Relaxed structures from a DFT study of phenol adsorbed on β-Si3N4(0001) with 6.0 NH2 and 6.0 NH per nm²

They can include metastable forms and reference structures, such as a clean host or a free molecule. Learned potentials proposed many of the starting structures, and made any amorphous part.

A slab (C6H51N69OSi45), relaxed in r2SCAN+rVV10 with the first 60 atoms held:
172
Lattice="13.1581 0 0 -6.5791 11.3953 0 0 0 30" pbc="T T F"
H 10.907 0.976 5
H 6.859 1.361 5
H 1.971 1.461 5
H 4.328 4.775 5
H 0.28 5.159 5
H 8.55 5.26 5
H -2.251 8.573 5
H 6.859 8.957 5
H 1.971 9.058 5
H 4.546 1.866 5.36
H -0.657 2.727 5.36
H 9.268 3.005 5.359
H -2.033 5.664 5.36
H 5.922 6.525 5.36
H 2.689 6.803 5.359
H 4.546 9.463 5.36
H -0.657 10.323 5.36
H -3.89 10.602 5.359
N 8.772 0 6.197
Si 10.487 0.212 6.197
Si 7.731 1.379 6.197
Si 1.52 2.207 6.197
N -0.203 2.392 6.197
N 4.609 2.426 6.197
N 8.752 2.779 6.197
N 2.193 3.798 6.197
Si 3.908 4.011 6.197
Si 1.152 5.177 6.197
Si 8.099 6.006 6.197
N -1.97 6.225 6.197
N 6.376 6.191 6.197
N 2.173 6.577 6.197
N -4.386 7.597 6.197
Si -2.672 7.809 6.197
Si 7.731 8.975 6.197
Si 1.52 9.804 6.197
N -0.203 9.989 6.197
N 4.609 10.023 6.197
N -4.406 10.375 6.197
N 4.386 0 7.649
N 10.985 1.02 7.649
N 1.97 1.372 7.649
N 6.782 1.406 7.649
Si 5.059 1.591 7.649
Si -1.152 2.42 7.649
Si 9.251 3.586 7.649
N -2.193 3.799 7.649
N 4.406 4.818 7.649
N 0.203 5.205 7.649
N 8.549 5.171 7.649
Si -1.52 5.389 7.649
Si 5.427 6.218 7.649
Si 2.672 7.384 7.649
N 4.386 7.597 7.649
N -2.173 8.617 7.649
N 1.97 8.969 7.649
N 6.782 9.003 7.649
Si 5.059 9.188 7.649
Si -1.152 10.017 7.649
Si -3.908 11.183 7.649
N 8.773 -0.001 9.128
Si 10.493 0.2 9.102
Si 7.739 1.389 9.101
Si 1.505 2.206 9.103
N -0.219 2.389 9.095
N 4.614 2.412 9.096
N 8.759 2.792 9.092
N 2.191 3.796 9.132
Si 3.912 4 9.104
Si 1.159 5.189 9.103
Si 8.083 6.007 9.102
N -1.962 6.212 9.094
N 6.359 6.191 9.095
N 2.182 6.59 9.096
N -4.387 7.598 9.131
Si -2.666 7.797 9.1
Si 7.737 8.988 9.103
Si 1.507 9.804 9.103
N -0.218 9.987 9.095
N 4.619 10.01 9.095
N -4.398 10.389 9.095
N 10.99 1.002 10.557
N 1.947 1.369 10.565
N 6.797 1.417 10.553
Si 5.079 1.585 10.553
Si -1.171 2.411 10.553
Si 9.243 3.604 10.552
N 10.962 3.801 10.639
N 4.405 4.803 10.558
N 0.216 5.222 10.558
N 8.529 5.177 10.555
Si -1.504 5.385 10.553
Si 5.413 6.207 10.556
Si 2.668 7.401 10.559
N 4.386 7.599 10.648
N -2.167 8.596 10.556
N 1.948 8.972 10.559
N 6.797 9.026 10.56
Si 5.074 9.187 10.56
Si -1.16 10.001 10.556
Si -3.906 11.194 10.555
N -2.19 11.392 10.647
N -0.169 2.443 11.936
N 4.554 2.455 11.922
N 8.752 2.73 11.931
N -2.017 6.242 11.939
N 6.42 6.224 11.936
N 2.178 6.524 11.943
N -0.162 10.015 11.944
N 4.559 10.052 11.941
N -4.381 10.315 11.947
Si 10.469 0.229 12.02
Si 7.725 1.368 12.02
Si 1.524 2.225 12.009
Si 3.897 4.03 12.028
Si 1.144 5.167 12.023
Si 8.112 6.005 12.02
Si -2.681 7.812 12.014
Si 7.726 8.957 12.022
Si 1.534 9.805 12.024
N 8.766 -0.001 12.176
N 2.189 3.799 12.178
N -4.386 7.594 12.18
H 9.5 2.693 12.622
H -0.502 3.142 12.6
H -2.438 5.609 12.619
H 2.929 6.477 12.632
H 6.079 6.897 12.621
H 4.139 9.421 12.623
H -3.59 10.198 12.582
H -0.504 10.695 12.623
H 4.35 1.84 12.7
H 1.78 0.341 13.326
N 10.899 1.138 13.423
N 6.732 1.319 13.421
N 4.343 4.914 13.44
N 0.148 5.088 13.434
N 8.673 5.175 13.428
N -2.248 8.718 13.421
N 6.726 8.898 13.427
N 2.095 8.982 13.435
N 1.923 1.341 13.482
H 5.326 5.137 13.519
H 11.872 1.367 13.559
H 6.145 2.109 13.641
H 8.356 4.227 13.569
H -0.521 5.832 13.571
H 1.791 8.029 13.573
H -1.271 8.94 13.554
H 6.045 9.632 13.555
H 1.259 1.629 14.198
H 10.455 0.842 14.281
H 7.144 0.939 14.262
H 4.02 4.457 14.285
H 0.663 4.896 14.283
H 8.611 5.713 14.281
H -2.673 8.383 14.275
H 7.208 8.679 14.287
H 2.016 9.52 14.288
H 3.198 1.787 14.549
H -2.754 10.981 14.903
O 3.826 2.24 15.193
C -1.997 11.379 15.568
C 4.66 1.362 15.787
H -1.129 9.467 15.978
C -1.069 10.534 16.161
C 5.657 1.871 16.623
H 5.703 2.942 16.785
C -0.062 11.037 16.978
C 6.578 1.014 17.208
H 0.656 10.371 17.44
H 7.351 1.422 17.849

A slab (C6H51N69OSi45), relaxed in r2SCAN+rVV10 with the first 60 atoms held:
172
Lattice="13.1581 0 0 -6.5791 11.3953 0 0 0 30" pbc="T T F"
H 10.907 0.976 5
H 6.859 1.361 5
H 1.971 1.461 5
H 4.328 4.775 5
H 0.28 5.159 5
H 8.55 5.26 5
H -2.251 8.573 5
H 6.859 8.957 5
H 1.971 9.058 5
H 4.546 1.866 5.36
H -0.657 2.727 5.36
H 9.268 3.005 5.359
H -2.033 5.664 5.36
H 5.922 6.525 5.36
H 2.689 6.803 5.359
H 4.546 9.463 5.36
H -0.657 10.323 5.36
H -3.89 10.602 5.359
N 8.772 0 6.197
Si 10.487 0.212 6.197
Si 7.731 1.379 6.197
Si 1.52 2.207 6.197
N -0.203 2.392 6.197
N 4.609 2.426 6.197
N 8.752 2.779 6.197
N 2.193 3.798 6.197
Si 3.908 4.011 6.197
Si 1.152 5.177 6.197
Si 8.099 6.006 6.197
N -1.97 6.225 6.197
N 6.376 6.191 6.197
N 2.173 6.577 6.197
N -4.386 7.597 6.197
Si -2.672 7.809 6.197
Si 7.731 8.975 6.197
Si 1.52 9.804 6.197
N -0.203 9.989 6.197
N 4.609 10.023 6.197
N -4.406 10.375 6.197
N 4.386 0 7.649
N 10.985 1.02 7.649
N 1.97 1.372 7.649
N 6.782 1.406 7.649
Si 5.059 1.591 7.649
Si -1.152 2.42 7.649
Si 9.251 3.586 7.649
N -2.193 3.799 7.649
N 4.406 4.818 7.649
N 0.203 5.205 7.649
N 8.549 5.171 7.649
Si -1.52 5.389 7.649
Si 5.427 6.218 7.649
Si 2.672 7.384 7.649
N 4.386 7.597 7.649
N -2.173 8.617 7.649
N 1.97 8.969 7.649
N 6.782 9.003 7.649
Si 5.059 9.188 7.649
Si -1.152 10.017 7.649
Si -3.908 11.183 7.649
N 8.772 0.002 9.125
Si 10.493 0.202 9.102
Si 7.738 1.391 9.101
Si 1.505 2.206 9.105
N -0.22 2.391 9.095
N 4.619 2.415 9.096
N 8.76 2.793 9.095
N 2.193 3.796 9.124
Si 3.912 3.998 9.097
Si 1.156 5.182 9.101
Si 8.086 6.006 9.103
N -1.962 6.21 9.097
N 6.36 6.19 9.095
N 2.18 6.587 9.097
N -4.385 7.596 9.13
Si -2.664 7.797 9.103
Si 7.74 8.988 9.101
Si 1.506 9.809 9.1
N -0.219 9.988 9.095
N 4.618 10.011 9.095
N -4.398 10.391 9.097
N 4.403 4.809 10.549
Si 2.666 7.406 10.548
N 10.99 1.001 10.556
N 1.952 1.382 10.56
N 6.796 1.415 10.553
Si 5.078 1.59 10.558
Si -1.161 2.406 10.559
Si 9.245 3.598 10.56
N 0.214 5.2 10.553
N 8.529 5.172 10.558
Si -1.504 5.382 10.558
Si 5.414 6.21 10.554
N -2.17 8.6 10.557
N 1.964 8.983 10.553
N 6.796 9.011 10.555
Si 5.078 9.187 10.554
Si -1.166 10.007 10.557
Si -3.915 11.205 10.561
N 4.385 0.004 10.654
N 10.964 3.796 10.654
N 4.386 7.601 10.652
N -0.157 2.401 11.941
N 4.574 2.469 11.94
N 8.745 2.723 11.941
N 6.42 6.226 11.941
N -2.009 6.253 11.941
N 2.135 6.539 11.921
N -0.16 10.008 11.939
N 4.573 10.053 11.94
N -4.411 10.323 11.938
Si 10.482 0.23 12.023
Si 7.722 1.354 12.02
Si 1.538 2.203 12.038
Si 3.878 4.024 12.003
Si 1.131 5.16 12.026
Si 8.119 6.004 12.021
Si -2.68 7.824 12.022
Si 7.727 8.958 12.017
Si 1.534 9.81 12.012
N 2.185 3.805 12.167
N 8.773 7.593 12.183
N 2.202 11.39 12.173
H 4.174 1.835 12.63
H 9.493 2.692 12.632
H -0.518 3.04 12.646
H -2.415 5.62 12.628
H 6.108 6.94 12.6
H 4.209 9.415 12.643
H -3.661 10.289 12.627
H -0.483 10.704 12.614
H 2.576 6.889 12.76
N 10.91 1.122 13.436
N 6.709 1.241 13.403
N 2.089 1.403 13.442
N 0.171 5.107 13.45
H 5.401 5.061 13.388
N 8.666 5.173 13.434
N -2.253 8.73 13.429
N 6.723 8.88 13.428
N 4.429 4.772 13.489
N 2.043 8.97 13.455
H 1.844 0.449 13.641
H 11.885 1.301 13.623
H 6.039 1.98 13.551
H 8.342 4.229 13.589
H -0.514 5.824 13.632
H -1.284 8.978 13.566
H 6.096 9.657 13.582
H 1.447 8.202 13.739
H 3.91 5.601 13.755
H 2.431 1.917 14.241
H 2.143 9.606 14.237
H 10.404 0.876 14.275
H 7.178 1.023 14.274
H 0.61 4.753 14.286
H 8.625 5.72 14.283
H -2.689 8.425 14.287
H 7.233 8.657 14.273
H 4.21 3.707 14.762
O 4.041 2.966 15.436
H 6.297 4.367 15.566
C 5.205 2.56 15.979
C 6.349 3.368 15.984
H 4.381 0.665 16.532
C 5.272 1.283 16.542
C 7.542 2.885 16.506
H 8.424 3.517 16.492
C 7.614 1.605 17.045
C 6.467 0.815 17.069
H 8.544 1.235 17.46
H -0.074 11.215 17.498

A slab (C6H51N69OSi45), relaxed in r2SCAN+rVV10 with the first 60 atoms held:
172
Lattice="13.1581 0 0 -6.5791 11.3953 0 0 0 30" pbc="T T F"
H 10.907 0.976 5
H 6.859 1.361 5
H 1.971 1.461 5
H 4.328 4.775 5
H 0.28 5.159 5
H 8.55 5.26 5
H -2.251 8.573 5
H 6.859 8.957 5
H 1.971 9.058 5
H 4.546 1.866 5.36
H -0.657 2.727 5.36
H 9.268 3.005 5.359
H -2.033 5.664 5.36
H 5.922 6.525 5.36
H 2.689 6.803 5.359
H 4.546 9.463 5.36
H -0.657 10.323 5.36
H -3.89 10.602 5.359
N 8.772 0 6.197
Si 10.487 0.212 6.197
Si 7.731 1.379 6.197
Si 1.52 2.207 6.197
N -0.203 2.392 6.197
N 4.609 2.426 6.197
N 8.752 2.779 6.197
N 2.193 3.798 6.197
Si 3.908 4.011 6.197
Si 1.152 5.177 6.197
Si 8.099 6.006 6.197
N -1.97 6.225 6.197
N 6.376 6.191 6.197
N 2.173 6.577 6.197
N -4.386 7.597 6.197
Si -2.672 7.809 6.197
Si 7.731 8.975 6.197
Si 1.52 9.804 6.197
N -0.203 9.989 6.197
N 4.609 10.023 6.197
N -4.406 10.375 6.197
N 4.386 0 7.649
N 10.985 1.02 7.649
N 1.97 1.372 7.649
N 6.782 1.406 7.649
Si 5.059 1.591 7.649
Si -1.152 2.42 7.649
Si 9.251 3.586 7.649
N -2.193 3.799 7.649
N 4.406 4.818 7.649
N 0.203 5.205 7.649
N 8.549 5.171 7.649
Si -1.52 5.389 7.649
Si 5.427 6.218 7.649
Si 2.672 7.384 7.649
N 4.386 7.597 7.649
N -2.173 8.617 7.649
N 1.97 8.969 7.649
N 6.782 9.003 7.649
Si 5.059 9.188 7.649
Si -1.152 10.017 7.649
Si -3.908 11.183 7.649
N 8.771 0.003 9.133
Si 10.494 0.2 9.103
Si 7.737 1.392 9.103
Si 1.506 2.208 9.101
N -0.218 2.391 9.094
N 4.617 2.412 9.095
N 8.758 2.793 9.095
N 2.195 3.798 9.131
Si 3.915 3.999 9.103
Si 1.161 5.189 9.101
Si 8.084 6.006 9.102
N -1.961 6.212 9.092
N 6.359 6.189 9.095
N 2.182 6.591 9.095
N 8.771 7.596 9.128
Si -2.666 7.797 9.101
Si 7.737 8.986 9.103
Si 1.508 9.805 9.104
N -0.218 9.992 9.096
N 4.616 10.009 9.096
N -4.401 10.389 9.095
N 10.994 1 10.558
N 1.949 1.377 10.557
N 6.791 1.429 10.565
Si 5.068 1.583 10.554
Si -1.163 2.407 10.554
Si 9.254 3.607 10.552
N -2.188 3.799 10.638
N 4.419 4.794 10.56
N 0.219 5.218 10.555
N 8.531 5.175 10.556
Si -1.499 5.386 10.551
Si 5.419 6.205 10.56
Si 2.668 7.402 10.556
N 4.388 7.595 10.649
N -2.171 8.598 10.552
N 1.956 8.977 10.558
N 6.796 9.02 10.559
Si 5.075 9.183 10.56
Si -1.167 10.002 10.553
Si -3.917 11.197 10.556
N -2.197 11.393 10.647
N -0.164 2.422 11.94
N 4.542 2.433 11.947
N 8.783 2.723 11.935
N -2.012 6.248 11.93
N 6.426 6.218 11.941
N 2.181 6.52 11.936
N -0.15 10.025 11.923
N 4.561 10.045 11.943
N -4.403 10.325 11.944
Si 10.482 0.224 12.023
Si 7.746 1.368 12.008
Si 1.528 2.212 12.016
Si 3.894 4.023 12.022
Si 1.144 5.165 12.02
Si 8.122 6.012 12.02
Si -2.677 7.818 12.019
Si 7.725 8.962 12.024
Si 1.542 9.805 12.029
N 8.775 0.003 12.177
N 2.19 3.798 12.182
N -4.383 7.602 12.175
H 4.043 1.806 12.581
H 9.556 2.66 12.598
H -0.502 3.103 12.62
H -2.418 5.618 12.622
H 2.934 6.48 12.621
H 6.089 6.898 12.623
H 4.144 9.418 12.632
H -3.642 10.279 12.621
H -0.582 10.508 12.701
H 5.973 2.077 13.31
N 10.911 1.125 13.435
N 2.096 1.382 13.423
N 4.344 4.918 13.427
N 0.145 5.095 13.428
N 8.695 5.186 13.423
N -2.221 8.7 13.418
N 6.732 8.887 13.435
N 2.086 8.976 13.439
N 6.781 1.475 13.48
H 1.789 8.013 13.518
H 1.799 0.425 13.551
H 11.889 1.332 13.575
H 8.411 4.228 13.558
H 5.32 5.141 13.554
H -0.518 5.844 13.569
H -1.242 8.809 13.634
H 6.057 9.625 13.575
H 7.353 1.94 14.183
H 10.483 0.777 14.283
H 2.014 1.914 14.279
H 3.915 4.609 14.288
H 0.641 4.88 14.281
H 8.663 5.717 14.281
H -2.752 8.534 14.261
H 7.236 8.681 14.287
H 1.849 9.485 14.283
H 6.592 0.164 14.553
H 4.354 0.641 14.936
O 0.126 10.796 15.203
C -2.225 11.161 15.576
C -1.041 10.448 15.781
H -4.324 11.268 15.979
C -3.407 10.715 16.152
C -1.056 9.306 16.586
H -0.129 8.765 16.738
C -3.431 9.566 16.938
C -2.244 8.871 17.154
H -4.356 9.227 17.387
H -2.243 7.98 17.771

A slab (C6H51N69OSi45), relaxed in r2SCAN+rVV10 with the first 60 atoms held:
172
Lattice="13.1581 0 0 -6.5791 11.3953 0 0 0 30" pbc="T T F"
H 10.907 0.976 5
H 6.859 1.361 5
H 1.971 1.461 5
H 4.328 4.775 5
H 0.28 5.159 5
H 8.55 5.26 5
H -2.251 8.573 5
H 6.859 8.957 5
H 1.971 9.058 5
H 4.546 1.866 5.36
H -0.657 2.727 5.36
H 9.268 3.005 5.359
H -2.033 5.664 5.36
H 5.922 6.525 5.36
H 2.689 6.803 5.359
H 4.546 9.463 5.36
H -0.657 10.323 5.36
H -3.89 10.602 5.359
N 8.772 0 6.197
Si 10.487 0.212 6.197
Si 7.731 1.379 6.197
Si 1.52 2.207 6.197
N -0.203 2.392 6.197
N 4.609 2.426 6.197
N 8.752 2.779 6.197
N 2.193 3.798 6.197
Si 3.908 4.011 6.197
Si 1.152 5.177 6.197
Si 8.099 6.006 6.197
N -1.97 6.225 6.197
N 6.376 6.191 6.197
N 2.173 6.577 6.197
N -4.386 7.597 6.197
Si -2.672 7.809 6.197
Si 7.731 8.975 6.197
Si 1.52 9.804 6.197
N -0.203 9.989 6.197
N 4.609 10.023 6.197
N -4.406 10.375 6.197
N 4.386 0 7.649
N 10.985 1.02 7.649
N 1.97 1.372 7.649
N 6.782 1.406 7.649
Si 5.059 1.591 7.649
Si -1.152 2.42 7.649
Si 9.251 3.586 7.649
N -2.193 3.799 7.649
N 4.406 4.818 7.649
N 0.203 5.205 7.649
N 8.549 5.171 7.649
Si -1.52 5.389 7.649
Si 5.427 6.218 7.649
Si 2.672 7.384 7.649
N 4.386 7.597 7.649
N -2.173 8.617 7.649
N 1.97 8.969 7.649
N 6.782 9.003 7.649
Si 5.059 9.188 7.649
Si -1.152 10.017 7.649
Si -3.908 11.183 7.649
Si 10.494 0.2 9.103
Si 7.74 1.388 9.102
Si 1.506 2.21 9.096
N -0.22 2.389 9.096
N 4.615 2.414 9.1
N 8.76 2.792 9.096
N 2.191 3.799 9.122
Si 3.91 4.003 9.101
Si 1.158 5.19 9.104
Si 8.085 6.007 9.102
N -1.96 6.21 9.097
N 6.36 6.191 9.094
N 2.179 6.592 9.095
N -4.386 7.597 9.13
Si -2.665 7.795 9.102
Si 7.738 8.986 9.102
Si 1.508 9.804 9.102
N -0.218 9.989 9.095
N 4.618 10.01 9.095
N -4.398 10.388 9.094
N 2.195 11.394 9.13
N 1.961 1.378 10.546
N 4.398 4.81 10.55
N 10.987 1.003 10.559
N 6.799 1.406 10.558
Si 5.079 1.585 10.554
Si -1.163 2.406 10.559
Si 9.249 3.605 10.555
N 0.22 5.215 10.558
N 8.536 5.177 10.555
Si -1.497 5.386 10.561
Si 5.413 6.206 10.555
Si 2.664 7.398 10.56
N -2.169 8.599 10.555
N 1.951 8.974 10.558
N 6.794 9.018 10.556
Si 5.073 9.184 10.558
Si -1.162 10.002 10.554
Si -3.91 11.197 10.552
N -2.189 3.798 10.653
N 4.384 7.598 10.651
N -2.19 11.393 10.652
N -0.156 2.406 11.945
N 4.589 2.475 11.928
N 8.749 2.732 11.938
N 6.426 6.218 11.931
N -2.007 6.256 11.941
N 2.164 6.529 11.944
N -0.158 10.012 11.939
N 4.561 10.052 11.94
N -4.399 10.315 11.933
Si 10.475 0.229 12.025
Si 7.73 1.366 12.018
Si 1.538 2.224 11.998
Si 3.906 4.04 12.026
Si 1.143 5.16 12.033
Si 8.119 6.007 12.02
Si -2.679 7.822 12.018
Si 7.722 8.955 12.018
Si 1.538 9.801 12.023
N 2.204 3.798 12.158
N -4.384 7.597 12.183
N 2.188 11.393 12.187
H 9.504 2.688 12.623
H -0.486 3.101 12.616
H -2.403 5.624 12.635
H 2.917 6.489 12.631
H 6.076 6.877 12.624
H 4.149 9.417 12.623
H -3.64 10.251 12.611
H -0.532 10.643 12.642
H 4.702 1.942 12.779
H 1.485 0.429 13.446
N 10.9 1.135 13.43
N 4.348 4.93 13.422
N 0.165 5.051 13.436
N 8.68 5.182 13.431
N -2.243 8.729 13.431
N 6.726 8.894 13.426
N 2.095 8.976 13.432
N 6.75 1.348 13.462
N 1.893 1.36 13.483
H 2.888 1.21 13.614
H 11.869 1.371 13.583
H 8.376 4.23 13.573
H 5.32 5.149 13.575
H 1.792 8.024 13.584
H -1.255 8.876 13.584
H 6.048 9.629 13.563
H -0.504 5.77 13.657
H 6.377 2.24 13.765
H 7.237 0.921 14.24
H 10.45 0.843 14.285
H 0.563 4.601 14.252
H 3.876 4.692 14.284
H 8.619 5.719 14.284
H -2.69 8.395 14.274
H 7.208 8.666 14.284
H 2.084 9.515 14.286
H 1.53 2.323 14.818
O 1.413 3.044 15.523
H 3.558 1.466 15.714
C 2.617 3.378 16.025
C 3.696 2.485 16.056
C 2.792 4.669 16.536
H 1.95 5.351 16.516
H 5.752 2.191 16.568
C 4.927 2.896 16.55
C 5.106 4.186 17.035
C 4.025 5.063 17.036
H 6.068 4.498 17.422
H 4.147 6.069 17.42
